Relaxed surfaces of BaNi2In9 (P6/mmm)

Miller indices refer to the conventional cell with roughly a = 8.9 Å, c = 4.4 Å. A slab's termination, or an adsorbate's site, needn't be the most stable one. Unless it was free, the lattice is the bulk crystal's, which may come from another functional.

A (10-10) slab (4 Ba, 36 In and 8 Ni atoms), relaxed in RPBE:
48
Lattice="8.9418 0 0 0 8.9784 0 0 0 31.351" pbc="T T F"
In 0 4.489 7.925
Ba 0 0 8.532
In 2.43 2.889 9.331
In 6.512 2.889 9.331
In 2.43 6.089 9.331
In 6.512 6.089 9.331
Ni 4.471 4.489 10.492
Ni 0 4.489 10.761
In 2.417 0 11.111
In 6.525 0 11.111
In 0 2.112 11.619
In 0 6.866 11.619
In 4.471 2.308 11.841
In 4.471 6.671 11.841
In 2.178 4.489 12.349
In 6.764 4.489 12.349
Ni 4.471 0 13.056
Ni 0 0 13.157
In 2.197 1.677 14.018
In 6.745 1.677 14.018
In 2.197 7.301 14.018
In 6.745 7.301 14.018
In 4.471 0 15.625
Ba 0 4.489 15.602
In 0 0 15.726
Ba 4.471 4.489 15.749
In 2.274 1.677 17.333
In 6.667 1.677 17.333
In 2.274 7.301 17.333
In 6.667 7.301 17.333
Ni 4.471 0 18.194
Ni 0 0 18.295
In 2.293 4.489 19.002
In 6.649 4.489 19.002
In 0 2.308 19.51
In 0 6.671 19.51
In 4.471 2.112 19.732
In 4.471 6.866 19.732
In 2.054 0 20.24
In 6.888 0 20.24
Ni 4.471 4.489 20.59
Ni 0 4.489 20.859
In 2.041 2.889 22.02
In 6.901 2.889 22.02
In 2.041 6.089 22.02
In 6.901 6.089 22.02
Ba 4.471 0 22.819
In 4.471 4.489 23.426

A (10-10) slab with O added as an adsorbate (4 Ba, 36 In, 8 Ni and 1 O atoms), relaxed in RPBE with the first 26 atoms held:
49
Lattice="8.9418 0 0 0 8.9784 0 0 0 31.351" pbc="T T F"
In 0 4.489 6.675
Ba 0 0 7.282
In 2.43 2.889 8.081
In 6.512 2.889 8.081
In 2.43 6.089 8.081
In 6.512 6.089 8.081
Ni 4.471 4.489 9.242
Ni 0 4.489 9.511
In 2.417 0 9.861
In 6.525 0 9.861
In 0 2.112 10.369
In 0 6.866 10.369
In 4.471 2.308 10.591
In 4.471 6.671 10.591
In 2.178 4.489 11.099
In 6.764 4.489 11.099
Ni 4.471 0 11.806
Ni 0 0 11.907
In 2.197 1.677 12.768
In 6.745 1.677 12.768
In 2.197 7.301 12.768
In 6.745 7.301 12.768
In 4.471 0 14.375
Ba 0 4.489 14.352
In 0 0 14.476
Ba 4.471 4.489 14.499
In 2.332 1.677 16.057
In 6.638 1.705 16.063
In 2.289 7.304 16.132
In 6.651 7.344 16.066
Ni 4.486 0.009 16.956
Ni 8.925 0 17.036
In 6.714 4.579 17.587
In 2.406 4.583 18.019
In 0.102 2.387 18.062
In 8.934 6.715 18.297
In 4.41 2.154 18.467
In 4.482 6.948 18.617
In 6.879 0.07 18.943
In 2.066 0.029 19.057
Ni 4.767 4.514 19.37
Ni 8.927 4.475 19.603
In 6.925 2.886 20.478
In 6.873 6.105 20.777
In 1.761 2.826 20.894
In 1.743 6.163 21.067
Ba 4.66 0.284 21.854
In 4.4 4.181 22.058
O 5.722 2.364 22.225

A (10-10) slab with O added as an adsorbate (4 Ba, 36 In, 8 Ni and 1 O atoms), relaxed in RPBE with the first 26 atoms held:
49
Lattice="8.9418 0 0 0 8.9784 0 0 0 31.351" pbc="T T F"
In 0 4.489 6.675
Ba 0 0 7.282
In 2.43 2.889 8.081
In 6.512 2.889 8.081
In 2.43 6.089 8.081
In 6.512 6.089 8.081
Ni 4.471 4.489 9.242
Ni 0 4.489 9.511
In 2.417 0 9.861
In 6.525 0 9.861
In 0 2.112 10.369
In 0 6.866 10.369
In 4.471 2.308 10.591
In 4.471 6.671 10.591
In 2.178 4.489 11.099
In 6.764 4.489 11.099
Ni 4.471 0 11.806
Ni 0 0 11.907
In 2.197 1.677 12.768
In 6.745 1.677 12.768
In 2.197 7.301 12.768
In 6.745 7.301 12.768
In 4.471 0 14.375
Ba 0 4.489 14.352
In 0 0 14.476
Ba 4.471 4.489 14.499
In 6.685 1.677 16.041
In 2.274 7.277 15.978
In 2.242 1.703 16.08
In 6.599 7.322 16.123
Ni 4.341 8.94 16.985
Ni 8.935 0.048 17.08
In 2.301 4.538 17.617
In 6.608 4.531 17.784
In 0.005 6.651 18.177
In 8.872 2.351 18.279
In 4.569 2.128 18.387
In 4.41 6.843 18.598
In 2.08 8.932 18.884
In 6.872 8.975 19.056
Ni 4.403 4.434 19.402
Ni 8.881 4.519 19.627
In 2.185 3.25 20.53
O 2.497 1.119 20.747
In 6.782 2.962 20.815
In 6.977 6.161 20.781
In 1.786 6.268 20.889
Ba 4.358 0.056 21.765
In 4.453 4.979 22.187

A (10-10) slab with O2H added as an adsorbate (4 Ba, 1 H, 36 In, 8 Ni and 2 O atoms), relaxed in RPBE with the first 26 atoms held:
51
Lattice="8.9418 0 0 0 8.9784 0 0 0 31.351" pbc="T T F"
In 0 4.489 6.675
Ba 0 0 7.282
In 2.43 2.889 8.081
In 6.512 2.889 8.081
In 2.43 6.089 8.081
In 6.512 6.089 8.081
Ni 4.471 4.489 9.242
Ni 0 4.489 9.511
In 2.417 0 9.861
In 6.525 0 9.861
In 0 2.112 10.369
In 0 6.866 10.369
In 4.471 2.308 10.591
In 4.471 6.671 10.591
In 2.178 4.489 11.099
In 6.764 4.489 11.099
Ni 4.471 0 11.806
Ni 0 0 11.907
In 2.197 1.677 12.768
In 6.745 1.677 12.768
In 2.197 7.301 12.768
In 6.745 7.301 12.768
In 4.471 0 14.375
Ba 0 4.489 14.352
In 0 0 14.476
Ba 4.471 4.489 14.499
In 2.271 1.673 16.085
In 6.688 1.71 16.086
In 2.323 7.292 16.111
In 6.635 7.331 16.051
Ni 0.016 0.055 17.046
Ni 4.494 8.919 16.965
In 6.645 4.556 17.612
In 2.349 4.491 17.813
In 8.926 6.674 18.13
In 0.038 2.319 18.335
In 4.432 2.067 18.471
In 4.51 6.845 18.607
In 2.079 0.002 19.049
In 6.863 0.05 18.971
Ni 4.579 4.421 19.411
Ni 8.935 4.55 19.599
In 6.745 3.136 20.532
In 2.132 2.997 20.831
In 1.827 6.206 20.78
In 7.112 6.273 20.828
Ba 4.554 0.133 21.918
In 4.434 5.218 22.031
O 6.485 1.652 22.339
H 5.419 2.91 23.438
O 5.646 1.962 23.573

A (10-10) slab (4 Ba, 36 In and 8 Ni atoms), relaxed in RPBE with the first 26 atoms held:
48
Lattice="8.9418 0 0 0 8.9784 0 0 0 31.351" pbc="T T F"
In 0 4.489 6.675
Ba 0 0 7.282
In 2.43 2.889 8.081
In 6.512 2.889 8.081
In 2.43 6.089 8.081
In 6.512 6.089 8.081
Ni 4.471 4.489 9.242
Ni 0 4.489 9.511
In 2.417 0 9.861
In 6.525 0 9.861
In 0 2.112 10.369
In 0 6.866 10.369
In 4.471 2.308 10.591
In 4.471 6.671 10.591
In 2.178 4.489 11.099
In 6.764 4.489 11.099
Ni 4.471 0 11.806
Ni 0 0 11.907
In 2.197 1.677 12.768
In 6.745 1.677 12.768
In 2.197 7.301 12.768
In 6.745 7.301 12.768
In 4.471 0 14.375
Ba 0 4.489 14.352
In 0 0 14.476
Ba 4.471 4.489 14.499
In 2.265 1.689 16.074
In 6.672 1.689 16.073
In 2.265 7.297 16.08
In 6.672 7.298 16.08
Ni 4.468 0.003 16.948
Ni 8.936 0.008 17.048
In 2.281 4.502 17.766
In 6.653 4.503 17.772
In 8.939 2.3 18.292
In 8.939 6.706 18.314
In 4.469 2.133 18.463
In 4.468 6.866 18.486
In 2.077 0.013 18.985
In 6.858 0.013 18.985
Ni 4.463 4.495 19.37
Ni 8.935 4.497 19.612
In 2.085 2.91 20.761
In 6.853 2.909 20.764
In 2.081 6.094 20.773
In 6.855 6.097 20.777
Ba 4.467 0.031 21.59
In 4.469 4.517 22.3

A (20-21) slab (3 Ba, 27 In and 6 Ni atoms), relaxed in RPBE with the first 12 atoms held:
36
Lattice="8.9784 0 0 4.4892 11.8497 0 0 0 23.6469" pbc="T T F"
In 4.489 2.095 10.834
Ni 4.489 5.047 10.846
In 2.819 7.366 11.585
In 6.159 7.366 11.585
In 2.245 4.196 11.823
In 6.734 4.196 11.823
In 4.489 10.121 11.823
Ba 8.978 10.121 11.823
In 1.67 1.027 12.062
In 7.308 1.027 12.062
Ni 8.978 3.346 12.801
In 8.978 6.298 12.813
In 8.982 10.811 7.837
Ni 4.488 1.721 8.272
In 2.891 3.972 8.465
In 6.087 3.97 8.454
In 2.106 0.83 8.636
In 6.872 0.835 8.641
In 4.493 6.801 8.751
In 6.138 9.543 9.033
In 11.835 9.547 9.024
Ba 8.975 6.504 9.13
In 8.975 2.88 9.835
Ni 4.491 11.821 9.887
In 4.492 5.513 13.812
Ni 4.488 8.421 13.76
Ba 4.492 1.889 14.517
In 6.122 10.695 14.622
In 11.819 10.699 14.614
In 8.975 1.592 14.896
In 6.596 7.558 15.006
In 11.362 7.563 15.011
In 7.38 4.423 15.192
In 10.577 4.421 15.182
Ni 8.98 6.672 15.375
In 8.975 9.432 15.809

A (20-21) slab (3 Ba, 27 In and 6 Ni atoms), relaxed in RPBE with the first 20 atoms held:
36
Lattice="8.9784 0 0 4.4892 11.8497 0 0 0 23.6469" pbc="T T F"
In 8.982 10.811 6.587
Ni 4.488 1.721 7.022
In 2.891 3.972 7.215
In 6.087 3.97 7.204
In 2.106 0.83 7.386
In 6.872 0.835 7.391
In 4.493 6.801 7.501
In 6.138 9.543 7.783
In 11.835 9.547 7.774
Ba 8.975 6.504 7.88
In 8.975 2.88 8.585
Ni 4.491 11.821 8.637
In 4.489 2.095 9.584
Ni 4.489 5.047 9.596
In 2.819 7.366 10.335
In 6.159 7.366 10.335
In 2.245 4.196 10.573
In 6.734 4.196 10.573
In 4.489 10.121 10.573
Ba 8.978 10.121 10.573
In 1.667 1.001 10.797
In 7.311 0.999 10.789
Ni 8.979 3.182 11.4
In 8.975 6.236 11.524
Ni 4.484 8.397 12.493
In 4.49 5.494 12.566
Ba 4.501 1.854 13.264
In 6.122 10.693 13.366
In 11.823 10.69 13.359
In 8.962 1.6 13.632
In 6.607 7.557 13.727
In 11.346 7.556 13.732
In 7.374 4.403 13.944
In 10.573 4.398 13.918
Ni 8.976 6.64 14.087
In 8.976 9.41 14.586

A (20-21) slab with O added as an adsorbate (3 Ba, 27 In, 6 Ni and 1 O atoms), relaxed in RPBE with the first 20 atoms held:
37
Lattice="8.9784 0 0 4.4892 11.8497 0 0 0 23.6469" pbc="T T F"
In 8.982 10.811 6.587
Ni 4.488 1.721 7.022
In 2.891 3.972 7.215
In 6.087 3.97 7.204
In 2.106 0.83 7.386
In 6.872 0.835 7.391
In 4.493 6.801 7.501
In 6.138 9.543 7.783
In 11.835 9.547 7.774
Ba 8.975 6.504 7.88
In 8.975 2.88 8.585
Ni 4.491 11.821 8.637
In 4.489 2.095 9.584
Ni 4.489 5.047 9.596
In 2.819 7.366 10.335
In 6.159 7.366 10.335
In 2.245 4.196 10.573
In 6.734 4.196 10.573
In 4.489 10.121 10.573
Ba 8.978 10.121 10.573
In 1.653 1.006 10.835
In 7.362 1.057 10.756
Ni 8.982 3.26 11.43
In 8.969 6.204 11.533
Ni 4.373 8.377 12.48
In 4.427 5.378 12.555
O 9.564 10.824 12.931
Ba 4.537 1.438 13.317
In 11.814 10.634 13.271
In 8.849 1.617 13.612
In 6.006 10.672 13.58
In 6.494 7.47 13.662
In 11.285 7.466 13.745
In 10.51 4.348 13.945
In 7.283 4.377 14.019
Ni 8.886 6.608 14.092
In 8.831 9.363 14.66

A (20-21) slab with O added as an adsorbate (3 Ba, 27 In, 6 Ni and 1 O atoms), relaxed in RPBE with the first 20 atoms held:
37
Lattice="8.9784 0 0 4.4892 11.8497 0 0 0 23.6469" pbc="T T F"
In 8.982 10.811 6.587
Ni 4.488 1.721 7.022
In 2.891 3.972 7.215
In 6.087 3.97 7.204
In 2.106 0.83 7.386
In 6.872 0.835 7.391
In 4.493 6.801 7.501
In 6.138 9.543 7.783
In 11.835 9.547 7.774
Ba 8.975 6.504 7.88
In 8.975 2.88 8.585
Ni 4.491 11.821 8.637
In 4.489 2.095 9.584
Ni 4.489 5.047 9.596
In 2.819 7.366 10.335
In 6.159 7.366 10.335
In 2.245 4.196 10.573
In 6.734 4.196 10.573
In 4.489 10.121 10.573
Ba 8.978 10.121 10.573
In 1.668 1.019 10.802
In 7.301 1.007 10.777
Ni 8.979 3.217 11.463
In 9 6.286 11.49
Ni 4.407 8.325 12.446
In 4.475 5.457 12.56
In 11.799 10.529 13.276
In 6.058 10.788 13.397
Ba 4.756 1.772 13.637
In 8.733 1.581 13.657
In 11.314 7.43 13.736
In 6.586 7.682 13.672
In 10.477 4.311 13.827
In 7.291 4.573 13.915
Ni 8.906 6.634 14.086
O 6.856 2.539 14.448
In 9.013 9.344 14.746

A (20-21) slab with O2H added as an adsorbate (3 Ba, 1 H, 27 In, 6 Ni and 2 O atoms), relaxed in RPBE with the first 20 atoms held:
39
Lattice="8.9784 0 0 4.4892 11.8497 0 0 0 23.6469" pbc="T T F"
In 8.982 10.811 6.587
Ni 4.488 1.721 7.022
In 2.891 3.972 7.215
In 6.087 3.97 7.204
In 2.106 0.83 7.386
In 6.872 0.835 7.391
In 4.493 6.801 7.501
In 6.138 9.543 7.783
In 11.835 9.547 7.774
Ba 8.975 6.504 7.88
In 8.975 2.88 8.585
Ni 4.491 11.821 8.637
In 4.489 2.095 9.584
Ni 4.489 5.047 9.596
In 2.819 7.366 10.335
In 6.159 7.366 10.335
In 2.245 4.196 10.573
In 6.734 4.196 10.573
In 4.489 10.121 10.573
Ba 8.978 10.121 10.573
In 7.284 1.004 10.748
In 1.668 0.994 10.817
Ni 9.003 3.189 11.529
In 8.913 6.349 11.491
In 4.462 5.453 12.523
Ni 4.463 8.35 12.475
In 6.092 10.622 13.332
In 11.783 10.573 13.313
In 8.717 1.476 13.595
Ba 4.451 1.707 13.601
In 10.389 4.405 13.664
In 6.582 7.526 13.722
In 11.355 7.453 13.764
In 7.27 4.381 14.039
Ni 8.941 6.6 14.101
In 8.985 9.328 14.629
O 2.42 2.654 14.809
O 3.545 2.895 15.823
H 3.569 3.871 15.876

A (20-21) slab (3 Ba, 27 In and 6 Ni atoms), relaxed in RPBE with the first 20 atoms held:
36
Lattice="8.9784 0 0 4.4892 11.8497 0 0 0 23.6469" pbc="T T F"
In 8.982 10.811 6.587
Ni 4.488 1.721 7.022
In 2.891 3.972 7.215
In 6.087 3.97 7.204
In 2.106 0.83 7.386
In 6.872 0.835 7.391
In 4.493 6.801 7.501
In 6.138 9.543 7.783
In 11.835 9.547 7.774
Ba 8.975 6.504 7.88
In 8.975 2.88 8.585
Ni 4.491 11.821 8.637
In 4.489 2.095 9.584
Ni 4.489 5.047 9.596
In 2.819 7.366 10.335
In 6.159 7.366 10.335
In 2.245 4.196 10.573
In 6.734 4.196 10.573
In 4.489 10.121 10.573
Ba 8.978 10.121 10.573
In 1.673 0.991 10.766
In 7.318 1.009 10.827
Ni 8.979 3.19 11.408
In 8.992 6.207 11.538
Ni 4.494 8.382 12.492
In 4.482 5.489 12.58
Ba 4.461 1.865 13.273
In 6.153 10.683 13.343
In 11.848 10.678 13.346
In 9.077 1.588 13.611
In 11.334 7.544 13.711
In 6.636 7.553 13.699
In 7.387 4.377 13.949
In 10.587 4.384 13.986
Ni 8.982 6.613 14.108
In 8.994 9.402 14.655

A (0001) slab (3 Ba, 27 In and 6 Ni atoms), relaxed in r2SCAN+rVV10 with the first 12 atoms held:
36
Lattice="8.6929 0 0 -4.3465 7.5283 0 0 0 26.6221" pbc="T T F"
Ba 0 0 12.229
In 4.346 0 12.229
Ni 4.346 2.509 12.229
In -2.173 3.764 12.229
In 2.173 3.764 12.229
Ni 0 5.019 12.229
In 2.725 1.573 14.393
In 5.968 1.573 14.393
In 0 3.146 14.393
In 4.346 4.382 14.393
In -1.622 5.955 14.393
In 1.622 5.955 14.393
In 4.346 0 7.675
In -2.173 3.764 7.675
In 2.173 3.764 7.675
Ba 0 0 8.099
Ni 4.346 2.509 8.285
Ni 0 5.019 8.285
In 2.695 1.556 10.082
In 5.998 1.556 10.082
In 0 3.112 10.082
In 4.346 4.416 10.082
In -1.651 5.972 10.082
In 1.651 5.972 10.082
Ni 4.346 2.509 16.291
Ni 0 5.019 16.291
In 4.346 0 16.637
In -2.173 3.764 16.637
In 2.173 3.764 16.637
Ba 0 0 16.669
In 2.791 1.611 18.871
In 5.902 1.611 18.871
In 0 3.223 18.871
In 4.346 4.306 18.871
In -1.555 5.917 18.871
In 1.555 5.917 18.871

A (20-21) slab (4 Ba, 36 In and 8 Ni atoms), relaxed in r2SCAN+rVV10 with the first 20 atoms held:
48
Lattice="8.6929 0 0 4.3465 11.473 0 0 0 26.229" pbc="T T F"
In 2.725 7.134 11.461
In 5.968 7.134 11.461
In 2.173 4.063 11.694
In 6.52 4.063 11.694
In 4.346 9.8 11.694
Ba 8.693 9.8 11.694
In 1.622 0.992 11.927
In 7.071 0.992 11.927
Ni 8.693 3.24 12.641
In 8.693 6.102 12.648
In 4.346 5.291 13.581
Ni 4.346 8.153 13.588
In 5.968 10.401 14.301
In 11.417 10.401 14.301
Ba 4.346 1.593 14.535
In 8.693 1.593 14.535
In 6.52 7.33 14.535
In 10.866 7.33 14.535
In 1.622 4.259 14.768
In 7.071 4.259 14.768
In 8.693 10.459 8.069
Ni 4.344 1.66 8.328
In 2.809 3.859 8.502
In 5.881 3.857 8.503
In 2.013 0.805 8.557
In 6.678 0.808 8.556
In 4.351 6.533 8.68
Ba 8.689 6.396 8.969
In 5.943 9.213 9.031
In 11.442 9.213 9.033
In 8.693 2.819 9.798
Ni 4.344 11.467 9.842
In 4.344 2.06 10.831
Ni 4.346 5.037 10.917
Ni 8.693 6.355 15.311
In 8.695 9.333 15.398
In 4.346 8.574 16.431
Ni 4.349 11.399 16.387
In 1.597 2.179 17.195
In 7.097 2.18 17.198
Ba 4.35 4.997 17.26
In 8.689 4.86 17.549
In 7.159 7.536 17.726
In 10.23 7.534 17.727
In 6.362 10.585 17.673
In 11.027 10.588 17.672
Ni 8.695 9.733 17.901
In 4.346 0.934 18.16

A (10-10) slab (4 Ba, 36 In and 8 Ni atoms), relaxed in r2SCAN+rVV10:
48
Lattice="8.6576 0 0 0 8.6929 0 0 0 30.8566" pbc="T T F"
In 0 4.346 7.77
Ba 0 0 8.34
In 2.259 2.823 9.313
In 6.398 2.823 9.313
In 2.259 5.87 9.313
In 6.398 5.87 9.313
Ni 4.329 4.346 10.394
Ni 0 4.346 10.623
In 2.276 0 11.013
In 6.381 0 11.013
In 0 2.063 11.52
In 0 6.63 11.52
In 4.329 2.19 11.619
In 4.329 6.503 11.619
In 2.133 4.346 12.231
In 6.525 4.346 12.231
Ni 4.329 0 12.89
Ni 0 0 12.987
In 2.146 1.63 13.821
In 6.512 1.63 13.821
In 2.146 7.063 13.821
In 6.512 7.063 13.821
In 4.329 0 15.384
Ba 0 4.346 15.392
In 0 0 15.472
Ba 4.329 4.346 15.465
In 2.183 1.63 17.036
In 6.475 1.63 17.036
In 2.183 7.063 17.036
In 6.475 7.063 17.036
Ni 4.329 0 17.869
Ni 0 0 17.966
In 2.196 4.346 18.625
In 6.461 4.346 18.625
In 0 2.19 19.238
In 0 6.503 19.238
In 4.329 2.063 19.337
In 4.329 6.63 19.337
In 2.053 0 19.844
In 6.605 0 19.844
Ni 4.329 4.346 20.233
Ni 0 4.346 20.463
In 2.069 2.823 21.544
In 6.588 2.823 21.544
In 2.069 5.87 21.544
In 6.588 5.87 21.544
Ba 4.329 0 22.517
In 4.329 4.346 23.087

A (21-31) slab (5 Ba, 45 In and 10 Ni atoms), relaxed in r2SCAN+rVV10 with the first 20 atoms held:
60
Lattice="9.7111 0 0 -0.0315 12.2687 0 0 0 27.6887" pbc="T T F"
In 7.263 7.655 11.857
Ni 9.68 9.189 11.863
In 5.333 2.665 11.963
Ba 3.859 6.119 12.655
In 3.843 12.254 12.655
In 2.385 9.573 13.348
Ni 7.75 3.05 13.448
In 0.456 4.583 13.454
In 6.785 0.371 13.738
In 9.695 1.515 13.844
In 9.68 7.649 13.844
In 2.894 2.659 13.951
In 9.193 10.715 14.235
Ni 1.898 12.249 14.241
In 7.263 5.725 14.341
In 5.805 3.045 15.033
Ba 5.789 9.179 15.033
In 4.346 0.364 15.725
Ni 9.68 6.109 15.826
In 2.385 7.643 15.832
Ba 9.309 12.109 8.345
In 8.365 3.763 8.511
In 6.072 10.747 8.581
In 5.849 7.599 8.747
In 5.784 1.598 8.93
In 8.676 8.593 9.017
In 3.029 6.707 9.104
Ni 3.992 9.233 9.053
In 3.384 11.896 9.383
In 5.393 4.621 9.45
Ni 7.707 6.161 9.611
In 1.698 9.3 9.97
Ba 2.049 2.992 10.346
In 0.433 6.475 10.776
In 8.191 1.592 11.09
Ni 5.893 0.111 11.187
In 7.702 10.67 11.337
In 4.824 9.598 11.43
In 7.766 4.58 11.492
In 0.951 11.826 11.629
In 8.715 3.477 16.134
In 1.937 10.719 16.199
In 4.795 5.675 16.252
In 1.9 4.598 16.378
Ni 3.76 2.92 16.473
In 1.457 1.522 16.676
In 9.198 8.763 16.658
Ba 7.725 0.136 17.449
In 7.974 6.024 17.75
Ni 1.874 9.142 18.104
In 4.331 10.717 18.248
In 6.253 3.478 18.272
Ni 5.663 6.098 18.613
In 1.023 6.598 18.642
In 6.727 8.631 18.75
In 3.953 1.511 18.752
In 3.834 7.757 18.855
In 3.51 4.598 19.09
In 1.495 11.773 19.089
In 9.458 9.367 19.671

A (21-31) slab (5 Ba, 45 In and 10 Ni atoms), relaxed in r2SCAN+rVV10 with the first 20 atoms held:
60
Lattice="9.7111 0 0 -0.0315 12.2687 0 0 0 26.9967" pbc="T T F"
In 7.75 4.59 11.467
In 7.734 10.724 11.467
In 0.933 11.868 11.573
In 7.263 7.655 11.857
Ni 9.68 9.189 11.863
In 5.333 2.665 11.963
Ba 3.859 6.119 12.655
In 3.843 12.254 12.655
In 2.385 9.573 13.348
Ni 7.75 3.05 13.448
In 0.456 4.583 13.454
In 6.785 0.371 13.738
In 9.695 1.515 13.844
In 9.68 7.649 13.844
In 2.894 2.659 13.951
In 9.193 10.715 14.235
Ni 1.898 12.249 14.241
In 7.263 5.725 14.341
In 5.805 3.045 15.033
Ba 5.789 9.179 15.033
In 0.223 5.929 7.956
Ba 9.286 12.088 8.335
In 8.274 3.474 8.564
In 6.091 10.68 8.594
In 5.826 7.529 8.818
In 5.769 1.542 8.919
In 2.941 6.643 8.934
In 8.651 8.641 9.049
Ni 3.988 9.19 9.057
In 3.374 11.842 9.337
In 5.383 4.577 9.416
Ni 7.804 6.122 9.523
In 1.708 9.245 9.989
Ba 2.072 2.977 10.312
In 0.459 6.528 11.007
In 8.189 1.589 11.121
Ni 5.896 0.109 11.171
In 4.841 9.626 11.417
In 4.316 0.348 15.735
Ni 9.599 6.027 15.74
In 2.397 7.566 15.845
In 8.712 3.426 16.126
In 4.804 5.69 16.223
In 1.862 10.719 16.196
In 1.871 4.572 16.373
Ni 3.757 2.903 16.476
In 1.463 1.483 16.769
In 9.222 8.75 16.89
Ba 7.755 0.063 17.43
In 7.997 5.911 17.789
Ni 1.961 9.069 18.024
In 6.235 3.4 18.235
In 4.304 10.62 18.189
In 6.623 8.519 18.538
Ni 5.65 6.025 18.601
In 1.003 6.601 18.643
In 4.015 1.374 18.731
In 3.495 4.508 18.982
In 3.801 7.657 18.964
In 1.384 11.421 19.199

A (11-21) slab (4 Ba, 36 In and 8 Ni atoms), relaxed in r2SCAN+rVV10 with the first 18 atoms held:
48
Lattice="9.7111 0 0 -1.9611 9.511 0 0 0 26.9241" pbc="T T F"
In 8.715 1.267 12.112
In -0.519 8.791 12.112
Ni 3.859 0.764 12.501
In 1.914 2.349 12.501
Ni -0.032 3.934 12.501
Ba 5.789 7.104 12.501
In 4.824 3.43 12.89
In 2.385 5.417 12.89
In 6.276 0.765 14.034
In 7.734 3.533 14.034
In -0.519 6.301 14.034
In 1.898 8.288 14.034
In 3.372 1.648 15.179
In 0.933 3.636 15.179
Ni 5.789 3.132 15.568
In 3.843 4.717 15.568
Ni 1.898 6.302 15.568
Ba 7.718 9.472 15.568
In 5.448 1.601 7.881
In 7.631 3.703 7.865
In 0.468 5.659 7.881
In 2.086 8.222 7.865
In 7.334 6.531 8.971
In 4.915 8.502 8.971
In 0.03 0.037 9.205
Ba 3.83 4.7 9.381
Ni 7.816 1.653 9.544
Ni 0.04 7.989 9.544
In 2.912 1.047 9.728
In 0.437 3.063 9.728
In 5.791 1.152 10.941
In -0.041 5.904 10.941
In 7.261 3.963 10.967
In 2.415 7.912 10.967
In 6.733 5.844 15.892
In 4.364 7.774 15.892
In 8.115 3.132 17.252
In 1.429 8.581 17.252
In 5.489 1.324 17.432
In 0.188 5.644 17.432
Ni 7.552 5.527 18.281
Ni 3.888 8.513 18.281
Ba 1.999 2.453 18.397
In 5.35 4.085 18.357
In 2.921 6.065 18.357
In 8.063 0.408 18.674
In -1.229 7.979 18.674
In 5.702 6.998 19.146

A (30-31) slab (5 Ba, 45 In and 10 Ni atoms), relaxed in r2SCAN+rVV10 with the first 22 atoms held:
60
Lattice="8.6929 0 0 4.3465 15.0108 0 0 0 26.6551" pbc="T T F"
In 8.693 0.295 11.707
In 5.968 10.152 11.967
In 11.417 10.152 11.967
Ni 4.346 2.486 12.242
In 4.346 7.49 12.242
Ba 8.693 7.49 12.242
Ni 4.346 12.494 12.242
In 2.725 4.829 12.517
In 5.968 4.829 12.517
In 8.693 14.685 12.777
In 2.173 1.857 13.328
In 6.52 1.857 13.328
In 8.693 4.04 13.878
In 5.968 13.897 14.138
In 11.417 13.897 14.138
Ni 8.693 1.228 14.413
Ni 4.346 6.232 14.413
In 4.346 11.235 14.413
Ba 8.693 11.235 14.413
In 2.725 8.574 14.688
In 5.968 8.574 14.688
In 4.346 3.42 14.948
In 8.696 14.945 7.617
In 7.178 12.273 8.082
In 10.208 12.273 8.085
Ba 4.345 14.574 8.2
Ni 8.693 10.07 8.316
In 8.694 7.41 8.57
In 6.362 9.307 8.686
In 11.022 9.307 8.69
In 4.346 11.411 9.537
In 2.74 6.417 9.727
In 5.949 6.42 9.726
In 4.348 3.807 9.89
Ni 4.347 8.726 10.097
In 2.785 1.122 10.178
In 5.908 1.122 10.18
Ni 8.693 13.845 10.237
Ba 8.693 3.725 10.264
In 8.694 10.953 10.704
In 6.487 13.116 11.076
In 10.899 13.116 11.076
In 2.191 5.577 15.512
In 6.503 5.578 15.51
In 8.693 7.912 15.855
Ba 4.347 0.087 16.448
In 1.549 2.644 16.495
In 7.144 2.644 16.495
Ni 8.693 4.908 16.484
Ni 4.346 9.964 16.545
In 4.348 14.967 16.748
In 5.942 12.314 16.913
In 11.445 12.314 16.915
In 4.346 7.132 17.164
In 6.311 9.412 18.022
In 11.071 9.41 18.016
In 8.693 11.296 18.064
In 7.234 6.465 18.284
In 10.15 6.463 18.287
Ni 8.691 8.71 18.304

A (11-20) slab (3 Ba, 27 In and 6 Ni atoms), relaxed in r2SCAN+rVV10:
36
Lattice="4.3288 0 0 0 15.0566 0 0 0 28.8394" pbc="T T F"
In 0 11.058 7.675
In 2.164 13.341 8.368
In 2.164 1.725 8.592
In 2.164 4.47 9.775
In 0 15.022 9.799
In 2.164 10.665 9.955
Ni 0 2.459 10.103
Ni 0 12.541 10.098
Ba 0 7.549 10.324
In 2.164 13.528 11.621
In 2.164 1.584 11.708
In 0 3.834 12.153
In 0 11.327 12.235
In 2.164 5.92 12.834
In 2.164 9.169 12.822
Ba 0 0.022 14.42
In 2.164 3.144 14.42
Ni 0 5.009 14.42
In 0 7.532 14.42
Ni 0 10.043 14.42
In 2.164 11.944 14.42
In 2.164 5.92 16.005
In 2.164 9.169 16.017
In 0 11.327 16.604
In 0 3.834 16.686
In 2.164 1.584 17.131
In 2.164 13.528 17.218
Ba 0 7.549 18.516
Ni 0 2.459 18.736
Ni 0 12.541 18.742
In 2.164 10.665 18.884
In 0 15.022 19.04
In 2.164 4.47 19.064
In 2.164 1.725 20.247
In 2.164 13.341 20.471
In 0 11.058 21.165
